Relaxed structures from a DFT study of interstitial H in amorphous In-Ga oxide (In:Ga = 1:1)

They can include metastable forms and reference structures, such as a clean host or a free molecule. Learned potentials proposed many of the starting structures, and made any amorphous part.

A periodic cell (Ga36HIn36O108, charge +1), relaxed in r2SCAN:
181
Lattice="13.1439 0 0 0 13.1439 0 0 0 13.1439" pbc="T T T"
In 10.375 7.442 0.138
O 3.769 12.809 0.123
O 5.665 7.542 0.179
O 0.058 4.084 0.376
Ga 12.738 9.967 0.386
In 2.702 10.766 0.429
O 12.688 0.915 0.512
Ga 5.269 3.52 0.541
Ga 7.989 0.404 0.632
O 9.415 5.53 0.581
In 7.385 6.386 0.649
O 12.081 6.41 0.77
In 8.014 10.188 0.794
O 11.387 11.436 0.921
O 8.648 8.184 1.017
Ga 8.213 3.247 1.124
In 11.255 4.234 1.147
O 6.804 4.43 1.056
O 0.886 11.227 1.296
In 0.916 2.398 1.356
O 3.328 7.672 1.384
O 7.332 1.739 1.739
In 3.778 0.85 1.813
O 7.948 12.082 1.788
Ga 11.981 12.966 1.837
O 4.661 2.736 2.043
In 5.237 8.569 1.978
O 12.419 9.035 1.986
O 9.76 3.149 2.064
O 4.184 10.592 2.102
O 10.357 0.458 2.613
O 1.903 0.903 2.564
O 6.866 9.716 2.628
O 6.787 6.913 2.677
O 12.345 2.67 2.782
O 1.871 3.705 2.78
In 12.245 7.198 2.822
O 5.322 0.376 3.109
O 9.613 10.033 3.137
In 0.248 10.468 3.147
In 6.118 11.655 3.07
O 11.502 5.208 3.226
O 4.16 5.458 3.222
In 8.419 8.239 3.232
In 2.7 7.095 3.291
Ga 6.112 2.142 3.355
Ga 10.65 2.151 3.477
O 12.745 12.435 3.454
Ga 5.987 5.535 3.636
O 1.98 9.258 3.613
In 9.377 12.044 3.57
O 6.837 3.919 3.673
O 0.806 6.389 3.653
Ga 3.377 3.87 3.78
Ga 3.575 10.259 3.84
In 0.216 4.297 3.864
O 10.371 7.442 3.895
O 4.412 8.376 3.963
In 1.288 0.196 4.399
Ga 10.216 5.523 4.539
O 4.571 2.721 4.588
O 2.592 11.69 4.68
O 9.831 3.507 4.831
O 7.526 12.024 4.781
O 7.369 1.815 4.869
In 10.576 9.414 4.94
O 12.67 9.454 4.86
O 5.103 10.825 4.852
O 8.44 5.649 4.952
O 11.037 1.234 5.152
Ga 7.934 3.684 5.19
O 8.272 8.681 5.303
O 10.419 11.509 5.349
O 2.393 4.408 5.412
O 5.767 6.14 5.376
O 2.761 7.328 5.639
In 1.412 9.124 5.632
O 12.719 3.628 5.722
Ga 4.626 7.559 5.689
Ga 7.01 0.361 5.877
O 2.201 1.476 5.877
In 6.89 10.203 5.863
Ga 11.493 12.815 5.998
Ga 4.042 1.803 6.057
O 5.157 0.343 6.223
H 11.921 5.135 6.207
O 0.198 12.819 6.176
O 11.087 5.672 6.255
In 7.5 6.879 6.321
In 3.814 11.786 6.467
In 10.977 2.738 6.576
Ga 2.441 5.811 6.651
O 5.896 8.42 6.704
In 1.285 3.221 6.824
O 7.255 4.167 6.963
O 10.722 8.855 6.969
O 2.713 10.045 6.968
O 0.814 8.242 7.387
O 4.039 5.924 7.537
O 7.758 13.06 7.535
O 9.178 2.233 7.556
Ga 1.042 0.265 7.719
O 4.058 2.623 7.729
O 1.091 5.17 7.709
O 5.426 11.197 7.695
O 11.023 0.096 7.792
O 7.785 10.004 7.771
Ga 12.27 8.52 7.879
In 5.321 4.335 8.013
O 8.745 7.101 8.035
Ga 9.232 8.964 8.02
O 2.883 13.034 8.101
O 0.574 1.97 8.308
In 10.512 5.588 8.298
O 11.541 3.715 8.44
Ga 2.343 8.869 8.409
Ga 9.313 0.515 8.512
Ga 8.17 3.431 8.502
In 5.866 9.399 8.697
Ga 6.409 12.432 8.651
O 4.084 8.412 8.841
O 12.026 6.881 8.852
O 0.443 12.246 8.995
Ga 3.949 1.196 9.127
O 5.777 0.845 9.347
O 6.002 6.123 9.306
O 11.975 9.679 9.269
In 11.619 11.769 9.325
Ga 0.577 5.886 9.416
Ga 4.035 6.626 9.43
O 6.637 3.367 9.537
O 9.022 4.788 9.474
O 2.057 7.03 9.457
O 9.53 11.986 9.548
Ga 12.69 2.855 9.643
O 9.251 9.075 9.877
O 1.741 9.726 9.895
O 3.882 4.806 10.048
O 8.957 1.563 10.113
In 7.865 7.07 10.073
O 6.727 11.323 10.121
In 2.151 11.693 10.064
O 2.961 2.036 10.439
O 0.616 4.23 10.374
Ga 8.477 10.726 10.404
O 6.537 8.648 10.534
In 11.403 8.221 10.632
O 3.879 12.743 10.609
O 11.951 1.547 10.762
In 6.956 1.709 10.985
In 5.746 4.697 11.04
O 9.901 6.836 11.218
O 13.082 6.858 11.192
In 1.843 8.117 11.307
O 3.925 7.49 11.434
O 11.838 12.014 11.42
In 2.58 3.9 11.466
Ga 10.087 1.924 11.644
In 9.297 4.771 11.65
O 7.404 5.793 11.715
O 1.415 12.893 11.68
Ga 12.863 0.351 11.896
Ga 2.933 0.824 11.901
Ga 5.284 8.828 11.929
O 3.901 10.202 11.917
In 5.363 11.842 11.901
O 5.479 2.775 12.016
O 10.883 3.561 12.12
O 8.995 10.831 12.197
O 6.819 0.13 12.375
O 8.38 2.847 12.387
O 2.038 5.882 12.474
O 11.389 9.11 12.497
Ga 10.423 11.899 12.57
Ga 0.225 5.729 12.704
O 9.682 0.47 12.835
O 4.407 4.909 12.831
O 1.21 9.381 12.751
O 2.496 2.31 13.019
O 6.215 10.193 12.954
Ga 3.737 6.576 13.107

A periodic cell (Ga36HIn36O108, charge +1), relaxed in HSE06:
181
Lattice="13.1439 0 0 0 13.1439 0 0 0 13.1439" pbc="T T T"
In 10.365 7.445 0.129
O 3.744 12.823 0.123
O 5.694 7.589 0.192
O 0.025 4.097 0.4
Ga 12.753 9.952 0.397
In 2.713 10.754 0.436
O 12.707 0.914 0.52
Ga 5.302 3.538 0.55
Ga 7.975 0.388 0.628
O 9.417 5.55 0.571
In 7.376 6.386 0.652
O 12.076 6.43 0.769
In 7.989 10.182 0.765
O 11.423 11.439 0.901
O 8.651 8.192 1.016
Ga 8.23 3.224 1.116
In 11.233 4.256 1.132
O 6.846 4.426 1.078
O 0.917 11.189 1.31
In 0.917 2.418 1.36
O 3.336 7.636 1.402
O 7.354 1.728 1.742
In 3.783 0.843 1.818
O 7.959 12.063 1.78
Ga 12.004 12.959 1.837
O 4.679 2.715 2.018
In 5.231 8.549 1.996
O 12.437 9.03 1.998
O 9.779 3.139 2.051
O 4.184 10.565 2.103
O 10.385 0.438 2.632
O 1.923 0.944 2.578
O 6.862 9.713 2.6
O 6.795 6.91 2.685
O 12.356 2.67 2.796
O 1.859 3.728 2.791
In 12.229 7.199 2.821
O 5.342 0.353 3.072
In 6.131 11.641 3.072
O 11.483 5.218 3.221
In 8.425 8.259 3.216
O 9.623 10.029 3.161
In 0.257 10.457 3.155
O 4.153 5.453 3.266
In 2.695 7.08 3.296
Ga 6.104 2.132 3.351
O 12.791 12.426 3.435
Ga 10.665 2.144 3.468
O 0.796 6.401 3.646
O 1.985 9.264 3.641
In 9.382 12.033 3.563
O 6.804 3.914 3.703
Ga 5.986 5.54 3.653
Ga 3.359 3.866 3.801
In 0.191 4.31 3.843
Ga 3.576 10.268 3.843
O 10.364 7.446 3.9
O 4.396 8.368 3.96
In 1.308 0.198 4.393
Ga 10.2 5.528 4.541
O 4.532 2.673 4.562
O 2.635 11.725 4.671
O 9.812 3.507 4.824
O 5.12 10.808 4.844
O 7.532 12.017 4.779
O 7.349 1.806 4.867
O 12.672 9.446 4.862
O 8.432 5.641 4.977
In 10.585 9.418 4.95
O 11.048 1.253 5.158
Ga 7.918 3.675 5.198
O 8.259 8.686 5.282
O 10.443 11.517 5.325
O 2.405 4.383 5.437
O 5.779 6.164 5.386
In 1.4 9.072 5.632
O 12.697 3.672 5.705
O 2.773 7.304 5.662
Ga 4.631 7.576 5.676
Ga 6.995 0.352 5.872
O 2.183 1.483 5.897
In 6.896 10.202 5.857
Ga 11.493 12.827 5.997
Ga 4.028 1.795 6.062
O 5.142 0.329 6.209
H 11.897 5.139 6.202
O 0.197 12.836 6.155
O 11.064 5.67 6.261
In 7.509 6.914 6.303
In 3.819 11.774 6.466
In 10.956 2.764 6.552
Ga 2.476 5.779 6.666
O 5.893 8.433 6.696
In 1.237 3.23 6.804
O 2.725 10.02 6.921
O 7.249 4.116 6.974
O 10.71 8.871 6.986
O 0.8 8.271 7.407
O 7.743 13.07 7.534
O 9.202 2.227 7.575
O 4.055 5.87 7.565
Ga 1.041 0.276 7.694
O 4.107 2.6 7.734
O 1.106 5.17 7.711
O 5.41 11.199 7.711
O 11.011 0.059 7.789
O 7.771 10 7.754
Ga 12.255 8.524 7.899
In 5.349 4.309 8.029
O 8.721 7.107 8.038
Ga 9.216 8.968 8.036
O 2.877 13.03 8.098
O 0.566 1.976 8.291
In 10.516 5.59 8.304
O 11.544 3.723 8.409
Ga 2.361 8.88 8.387
Ga 9.312 0.504 8.511
Ga 8.182 3.417 8.514
In 5.856 9.401 8.686
Ga 6.412 12.427 8.655
O 4.088 8.389 8.823
O 12.027 6.876 8.864
O 0.427 12.243 8.955
Ga 3.956 1.189 9.125
O 5.998 6.102 9.33
O 11.956 9.668 9.296
In 11.614 11.763 9.324
O 5.772 0.825 9.375
Ga 0.594 5.887 9.415
Ga 4.037 6.608 9.424
O 9.042 4.78 9.469
O 2.062 7.039 9.456
O 9.528 11.973 9.536
Ga 12.678 2.86 9.621
O 6.65 3.366 9.55
O 9.209 9.072 9.885
O 1.785 9.758 9.867
In 2.124 11.732 10.038
O 8.943 1.549 10.116
O 3.876 4.813 10.092
In 7.846 7.085 10.075
O 6.731 11.322 10.12
O 2.978 2.03 10.436
O 0.608 4.228 10.354
Ga 8.477 10.735 10.415
O 6.493 8.633 10.513
O 3.857 12.733 10.615
In 11.435 8.198 10.654
O 11.942 1.582 10.766
In 6.949 1.713 10.992
In 5.749 4.705 11.052
O 9.915 6.842 11.214
O 13.125 6.865 11.204
In 1.86 8.167 11.272
In 2.552 3.881 11.441
O 11.816 12.057 11.402
O 3.896 7.507 11.466
Ga 10.066 1.932 11.644
In 9.29 4.786 11.646
O 1.389 12.924 11.64
O 7.415 5.809 11.713
Ga 12.847 0.382 11.893
Ga 2.912 0.826 11.901
Ga 5.28 8.838 11.939
O 3.903 10.204 11.945
In 5.347 11.855 11.884
O 5.5 2.799 12.025
O 10.855 3.571 12.124
O 9.012 10.835 12.202
O 6.799 0.138 12.376
O 8.377 2.852 12.379
O 2.051 5.787 12.506
O 11.404 9.092 12.505
Ga 10.429 11.911 12.576
Ga 0.237 5.738 12.726
O 1.214 9.382 12.734
O 9.671 0.473 12.837
O 4.501 4.963 12.863
O 6.232 10.228 12.899
O 2.452 2.327 12.989
Ga 3.706 6.564 13.105

A periodic cell (Ga36HIn36O108, charge -1), relaxed in r2SCAN:
181
Lattice="13.1439 0 0 0 13.1439 0 0 0 13.1439" pbc="T T T"
Ga 0.562 5.957 0.112
O 3.769 12.822 0.097
In 10.395 7.515 0.206
O 5.926 7.819 0.159
Ga 12.803 10.084 0.321
O 0.077 4.186 0.453
In 2.815 10.809 0.488
Ga 7.95 0.374 0.637
O 12.636 1 0.568
Ga 5.391 3.627 0.571
O 9.423 5.57 0.589
In 7.368 6.372 0.629
In 7.901 10.165 0.77
O 11.977 6.435 0.965
O 11.45 11.49 0.959
Ga 8.326 3.204 1.104
O 8.661 8.221 1.058
In 11.284 4.341 1.185
O 6.969 4.401 1.156
O 3.435 7.787 1.197
O 1 11.174 1.325
In 0.895 2.498 1.393
H 1.253 6.65 1.488
In 3.752 0.942 1.744
O 7.375 1.741 1.745
O 7.943 12.06 1.793
O 12.597 9.01 1.866
Ga 11.962 13.043 1.886
O 4.656 2.819 2.008
O 9.872 3.112 2.01
In 5.277 8.562 2.002
O 4.219 10.581 2.138
O 1.915 1.038 2.579
O 10.344 0.461 2.666
O 1.855 3.915 2.742
O 6.773 6.931 2.667
O 6.887 9.727 2.668
O 12.393 2.649 2.877
O 5.323 0.403 3.004
In 2.608 7 2.954
In 12.272 7.283 2.955
In 0.235 10.463 3.146
In 6.077 11.664 3.068
O 4.167 5.473 3.162
In 8.451 8.222 3.24
O 9.665 10.014 3.193
Ga 6.13 2.138 3.333
O 11.625 5.239 3.389
Ga 10.676 2.158 3.522
O 1.955 9.248 3.536
O 12.774 12.438 3.452
Ga 5.999 5.546 3.626
In 9.398 12.017 3.594
Ga 3.412 3.847 3.703
O 6.793 3.911 3.696
O 4.299 8.308 3.885
Ga 3.515 10.227 3.873
In 0.264 4.301 4.028
O 10.361 7.419 3.951
O 0.844 6.638 4.073
In 1.286 0.223 4.394
O 4.596 2.685 4.535
O 2.694 11.812 4.536
Ga 10.232 5.526 4.636
O 9.783 3.5 4.701
O 12.581 9.234 4.691
O 5.122 10.759 4.822
O 7.542 12.017 4.774
O 7.38 1.809 4.854
O 8.392 5.662 4.864
In 10.534 9.402 5.041
O 10.915 1.271 5.244
Ga 7.939 3.69 5.16
O 2.441 4.284 5.346
O 8.323 8.666 5.327
O 5.76 6.145 5.36
In 1.264 8.507 5.376
O 10.472 11.516 5.383
Ga 4.66 7.607 5.583
O 12.895 3.222 5.677
O 2.295 1.443 5.761
In 6.922 10.187 5.825
Ga 7.06 0.358 5.867
O 2.89 7.235 5.853
Ga 4.099 1.733 5.998
Ga 11.481 12.889 6.057
O 5.215 0.285 6.184
O 0.198 12.815 6.217
In 7.518 6.81 6.34
O 10.84 5.295 6.373
In 3.78 11.742 6.397
In 11.002 3.016 6.513
O 2.738 9.883 6.528
Ga 2.616 5.608 6.6
O 5.934 8.415 6.64
In 1.396 3.02 6.854
O 7.306 4.155 6.97
O 10.78 8.842 7.09
O 0.8 8.204 7.351
O 9.286 2.257 7.576
O 1.198 5.009 7.598
O 4.117 5.668 7.606
O 7.759 13.115 7.559
O 4.048 2.512 7.704
O 7.787 10.038 7.742
O 5.377 11.182 7.694
Ga 1.009 0.086 7.834
O 11.043 0.004 7.875
O 2.874 12.995 7.94
Ga 12.331 8.502 8.026
In 5.381 4.146 8.063
O 8.723 7.128 8.053
Ga 2.456 8.904 8.062
Ga 9.219 8.974 8.062
O 0.652 1.831 8.395
In 10.619 5.599 8.353
Ga 9.351 0.534 8.527
Ga 8.281 3.451 8.515
O 11.62 3.71 8.505
In 5.839 9.364 8.629
Ga 6.392 12.431 8.614
O 4.081 8.289 8.678
O 12.224 6.801 9.019
Ga 3.846 1.021 9.102
O 0.435 12.104 9.137
Ga 0.727 5.685 9.25
O 6.038 6.138 9.343
O 5.681 0.769 9.429
Ga 4.044 6.525 9.373
O 11.988 9.601 9.434
In 11.573 11.702 9.403
O 6.721 3.349 9.54
O 9.097 4.808 9.504
O 2.1 6.849 9.503
Ga 12.702 2.766 9.63
O 1.835 9.622 9.595
O 9.498 11.963 9.58
O 9.124 9.068 9.91
O 8.942 1.55 10.119
O 3.96 4.745 10.144
In 7.882 7.161 10.082
O 6.707 11.371 10.11
O 0.661 4.145 10.305
O 2.952 1.968 10.414
Ga 8.427 10.727 10.436
O 6.471 8.712 10.494
In 1.879 11.403 10.527
O 3.663 12.636 10.573
O 11.895 1.526 10.768
In 11.746 8.095 10.849
In 6.933 1.746 10.994
In 5.85 4.77 11.051
In 1.953 8.242 11.163
O 10.093 6.865 11.26
In 2.522 3.799 11.381
O 3.95 7.535 11.418
O 11.799 12.024 11.482
Ga 10.045 1.934 11.666
In 9.419 4.837 11.664
O 7.541 5.859 11.687
O 0.256 7.08 11.709
In 5.309 11.939 11.767
O 1.306 12.967 11.802
Ga 2.865 0.803 11.891
Ga 5.296 8.921 11.931
O 3.83 10.198 11.879
Ga 12.757 0.403 11.972
O 5.471 2.879 12.038
O 10.898 3.526 12.176
O 1.144 9.937 12.215
O 8.952 10.836 12.232
O 6.761 0.193 12.379
O 8.381 2.864 12.357
O 11.376 9.217 12.545
O 2.281 5.512 12.582
Ga 10.393 11.867 12.637
O 9.648 0.453 12.854
O 6.147 10.393 12.893
O 2.492 2.283 13.033
O 4.999 5.277 12.997
Ga 3.75 6.553 13.005

A periodic cell (Ga36HIn36O108, charge -1), relaxed in HSE06:
181
Lattice="13.1439 0 0 0 13.1439 0 0 0 13.1439" pbc="T T T"
Ga 0.576 5.947 0.132
O 3.753 12.837 0.097
In 10.394 7.526 0.185
O 6.014 7.91 0.181
Ga 12.815 10.073 0.322
O 0.057 4.191 0.499
In 2.842 10.834 0.5
Ga 7.929 0.362 0.632
O 12.642 0.993 0.578
Ga 5.436 3.66 0.577
O 9.418 5.596 0.562
In 7.363 6.378 0.621
In 7.857 10.148 0.738
O 11.477 11.497 0.937
O 11.968 6.449 0.961
Ga 8.35 3.188 1.093
In 11.254 4.375 1.143
O 8.686 8.241 1.062
O 7.017 4.407 1.171
O 3.482 7.722 1.232
O 1.031 11.119 1.325
In 0.89 2.491 1.401
H 1.256 6.678 1.48
In 3.76 0.963 1.731
O 7.399 1.739 1.744
O 7.94 12.041 1.776
O 12.591 9.008 1.876
Ga 11.974 13.034 1.895
O 4.681 2.817 1.977
O 9.903 3.11 1.992
In 5.288 8.538 2.031
O 4.226 10.563 2.146
O 1.936 1.042 2.578
O 10.365 0.443 2.692
O 6.786 6.929 2.674
O 6.889 9.73 2.653
O 1.85 3.907 2.758
O 12.419 2.608 2.91
In 12.263 7.277 2.947
O 5.338 0.392 2.954
In 2.621 6.995 2.975
In 0.244 10.441 3.145
In 6.078 11.658 3.061
O 4.162 5.468 3.206
In 8.474 8.246 3.218
O 9.681 10.018 3.22
Ga 6.124 2.132 3.321
O 11.613 5.242 3.389
O 12.822 12.418 3.43
Ga 10.691 2.155 3.522
Ga 6.001 5.556 3.646
O 1.962 9.257 3.564
In 9.393 12.01 3.591
Ga 3.399 3.846 3.729
O 6.759 3.909 3.718
O 4.292 8.305 3.899
Ga 3.522 10.231 3.883
In 0.236 4.283 3.992
O 10.364 7.421 3.959
O 0.846 6.654 4.051
In 1.308 0.211 4.386
O 4.563 2.639 4.504
Ga 10.222 5.525 4.64
O 2.717 11.819 4.554
O 9.77 3.492 4.692
O 12.589 9.241 4.705
O 7.364 1.798 4.842
O 5.138 10.757 4.816
O 7.544 12.016 4.767
O 8.384 5.649 4.875
In 10.552 9.412 5.049
Ga 7.929 3.678 5.156
O 10.938 1.287 5.256
O 8.315 8.674 5.298
O 2.449 4.264 5.364
O 5.771 6.171 5.374
In 1.262 8.492 5.378
O 10.485 11.526 5.368
Ga 4.65 7.617 5.596
O 12.861 3.306 5.684
O 2.271 1.456 5.762
In 6.93 10.188 5.803
Ga 7.042 0.353 5.859
O 2.887 7.221 5.879
Ga 4.08 1.721 5.995
Ga 11.481 12.895 6.061
O 5.2 0.273 6.162
O 0.197 12.83 6.208
In 7.534 6.86 6.298
O 10.78 5.291 6.392
In 3.781 11.733 6.408
In 10.981 3.026 6.506
O 2.76 9.869 6.522
Ga 2.63 5.584 6.605
O 5.929 8.44 6.626
In 1.347 3.021 6.832
O 7.298 4.083 6.966
O 10.755 8.852 7.103
O 0.783 8.243 7.349
O 9.313 2.249 7.603
O 1.22 4.994 7.611
O 4.12 5.609 7.62
O 7.742 13.133 7.557
O 4.098 2.486 7.701
O 7.764 10.048 7.716
O 5.349 11.2 7.727
Ga 1.005 0.083 7.828
O 2.87 13.005 7.928
O 11.033 13.118 7.877
In 5.411 4.115 8.044
O 8.663 7.148 8.044
Ga 12.309 8.498 8.029
Ga 2.456 8.897 8.055
Ga 9.186 8.981 8.069
O 0.651 1.83 8.386
In 10.647 5.578 8.371
Ga 9.35 0.52 8.53
Ga 8.288 3.441 8.514
O 11.64 3.707 8.49
O 4.079 8.253 8.645
In 5.806 9.375 8.602
Ga 6.396 12.434 8.622
O 12.24 6.789 9.012
Ga 3.847 1.018 9.095
O 0.421 12.086 9.115
Ga 0.748 5.681 9.251
O 6.018 6.118 9.347
Ga 4.036 6.498 9.353
O 11.972 9.577 9.448
In 11.566 11.682 9.402
O 5.67 0.751 9.462
O 6.73 3.352 9.543
O 9.114 4.801 9.487
O 2.104 6.857 9.507
Ga 12.708 2.767 9.624
O 1.891 9.636 9.594
O 9.496 11.934 9.558
O 9.047 9.057 9.91
In 7.805 7.187 10.047
O 8.93 1.527 10.127
O 6.715 11.387 10.116
O 3.949 4.767 10.199
O 0.668 4.142 10.303
O 2.971 1.96 10.418
Ga 8.42 10.735 10.448
O 6.392 8.713 10.462
In 1.835 11.405 10.533
O 3.631 12.615 10.582
O 11.892 1.566 10.785
In 11.822 8.072 10.873
In 6.928 1.76 11
In 5.853 4.786 11.051
In 1.987 8.276 11.163
O 10.172 6.86 11.263
In 2.515 3.777 11.376
O 3.937 7.538 11.473
O 11.761 12.065 11.462
In 9.42 4.873 11.641
Ga 10.026 1.947 11.665
O 7.553 5.896 11.661
O 0.325 7.077 11.728
In 5.296 11.963 11.737
O 1.274 12.984 11.774
Ga 2.84 0.793 11.886
Ga 5.281 8.933 11.947
O 3.808 10.185 11.916
Ga 12.734 0.421 11.976
O 5.494 2.925 12.043
O 10.867 3.548 12.172
O 1.112 9.954 12.173
O 8.959 10.832 12.238
O 8.378 2.874 12.347
O 6.731 0.219 12.38
O 11.404 9.201 12.541
O 2.296 5.432 12.641
Ga 10.387 11.878 12.645
O 6.143 10.44 12.842
O 9.63 0.459 12.857
O 2.458 2.273 13.019
O 5.079 5.338 13.029
Ga 3.728 6.509 13.014

A periodic cell (Ga36HIn36O108, charge +1), relaxed in r2SCAN:
181
Lattice="13.1439 0 0 0 13.1439 0 0 0 13.1439" pbc="T T T"
O 3.782 12.813 0.115
In 10.378 7.44 0.167
O 5.657 7.531 0.158
O 0.072 4.096 0.375
Ga 12.727 9.972 0.394
In 2.691 10.778 0.421
O 12.687 0.919 0.517
Ga 5.257 3.523 0.54
Ga 7.986 0.418 0.625
O 9.404 5.536 0.587
In 7.387 6.396 0.653
O 12.07 6.41 0.835
In 8.019 10.196 0.807
O 11.371 11.443 0.942
O 6.786 4.442 1.036
O 8.651 8.191 1.047
Ga 8.201 3.265 1.096
In 11.266 4.234 1.179
O 0.878 11.229 1.299
In 0.906 2.405 1.37
O 3.334 7.704 1.366
O 7.299 1.759 1.709
In 3.768 0.851 1.806
O 7.95 12.101 1.788
Ga 11.974 12.981 1.843
In 5.248 8.604 1.94
O 4.625 2.755 2.045
O 9.756 3.111 1.995
O 12.421 9.021 1.991
O 4.179 10.617 2.088
O 1.893 0.89 2.549
O 10.357 0.47 2.629
O 6.869 9.735 2.636
O 6.767 6.943 2.672
O 12.315 2.704 2.761
O 1.86 3.705 2.797
In 12.24 7.207 2.896
O 5.312 0.387 3.107
In 0.232 10.469 3.144
In 6.125 11.674 3.077
O 4.159 5.477 3.205
O 9.616 10.039 3.163
Ga 6.121 2.15 3.333
O 11.497 5.224 3.283
In 2.693 7.112 3.26
In 8.425 8.235 3.262
Ga 10.615 2.169 3.484
O 12.738 12.441 3.456
O 6.824 3.934 3.635
Ga 5.989 5.559 3.642
O 1.972 9.251 3.6
In 9.391 12.052 3.575
Ga 3.414 3.855 3.719
O 0.822 6.385 3.698
Ga 3.567 10.27 3.817
In 0.202 4.29 3.902
O 4.411 8.408 3.92
O 10.384 7.468 3.975
In 1.284 0.179 4.389
O 4.628 2.753 4.574
Ga 10.203 5.541 4.619
O 9.765 3.515 4.707
O 2.554 11.643 4.695
O 7.369 1.825 4.848
O 5.091 10.841 4.848
O 7.541 12.031 4.782
O 8.374 5.694 4.871
O 12.668 9.458 4.864
In 10.574 9.46 4.977
Ga 7.921 3.704 5.147
O 11.016 1.346 5.201
O 8.263 8.7 5.325
O 2.474 4.376 5.425
O 5.722 6.158 5.388
O 10.447 11.57 5.358
O 2.785 7.364 5.633
Ga 4.642 7.635 5.624
In 1.42 9.184 5.632
O 12.958 3.437 5.729
O 2.352 1.374 5.777
Ga 7.074 0.375 5.877
In 6.886 10.226 5.868
Ga 4.153 1.774 6.01
Ga 11.476 12.927 6.018
O 5.226 0.32 6.237
O 0.196 12.876 6.19
O 10.908 5.332 6.326
In 7.49 6.87 6.318
In 11.029 3.043 6.502
In 3.806 11.8 6.467
Ga 2.469 5.815 6.559
O 5.886 8.446 6.692
In 1.528 3.043 6.793
O 7.243 4.176 6.937
O 10.713 8.862 6.997
O 2.715 10.055 6.995
H 0.136 5.179 7.064
O 0.804 8.248 7.364
O 7.795 13.112 7.55
O 9.271 2.317 7.551
O 0.954 5.248 7.599
O 3.928 5.817 7.612
O 3.99 2.612 7.688
O 5.418 11.208 7.701
O 11.051 0.078 7.834
Ga 1.009 0.217 7.775
O 7.767 10.048 7.782
Ga 12.273 8.543 7.899
In 5.314 4.311 8.002
O 8.681 7.148 8.05
Ga 9.201 8.99 8.024
O 2.868 13.011 8.1
O 0.693 1.966 8.345
In 10.481 5.604 8.285
Ga 2.328 8.843 8.403
Ga 9.363 0.59 8.503
Ga 8.185 3.454 8.482
O 11.622 3.781 8.51
Ga 6.433 12.44 8.638
In 5.83 9.398 8.684
O 4.061 8.355 8.805
O 12.006 6.902 8.867
O 0.437 12.207 9.045
Ga 3.928 1.156 9.133
O 5.765 0.847 9.329
O 5.967 6.096 9.29
O 11.999 9.691 9.295
In 11.593 11.767 9.35
Ga 3.997 6.589 9.448
O 6.636 3.36 9.508
O 8.987 4.831 9.483
O 1.996 6.986 9.469
Ga 12.735 2.85 9.636
Ga 0.464 5.937 9.568
O 9.517 12.038 9.584
O 9.265 9.123 9.88
O 1.748 9.687 9.901
O 8.973 1.605 10.106
O 3.865 4.786 10.091
In 7.827 7.04 10.061
O 6.719 11.337 10.126
In 2.155 11.649 10.102
O 0.678 4.236 10.348
O 2.971 2.027 10.447
Ga 8.475 10.763 10.412
O 6.519 8.643 10.507
In 11.319 8.268 10.639
O 3.875 12.729 10.601
O 11.988 1.554 10.769
In 6.962 1.713 10.967
In 5.74 4.677 11.038
O 9.858 6.864 11.242
O 13.006 6.853 11.24
In 1.833 8.099 11.33
O 3.925 7.487 11.414
O 11.838 12.012 11.444
In 2.573 3.895 11.496
Ga 10.098 1.948 11.645
In 9.298 4.785 11.651
O 7.38 5.788 11.717
O 1.424 12.867 11.708
Ga 12.873 0.346 11.905
Ga 2.933 0.818 11.901
Ga 5.281 8.826 11.911
O 3.899 10.207 11.909
In 5.371 11.842 11.898
O 5.481 2.77 12.019
O 10.888 3.58 12.126
O 8.989 10.847 12.211
O 6.826 0.133 12.361
O 8.371 2.863 12.364
O 2.015 5.971 12.484
O 11.374 9.112 12.52
Ga 10.416 11.918 12.585
O 1.196 9.402 12.737
O 9.681 0.491 12.835
O 4.351 4.89 12.839
Ga 0.221 5.767 12.777
O 2.482 2.303 13.024
O 6.212 10.176 12.961
Ga 3.752 6.588 13.104
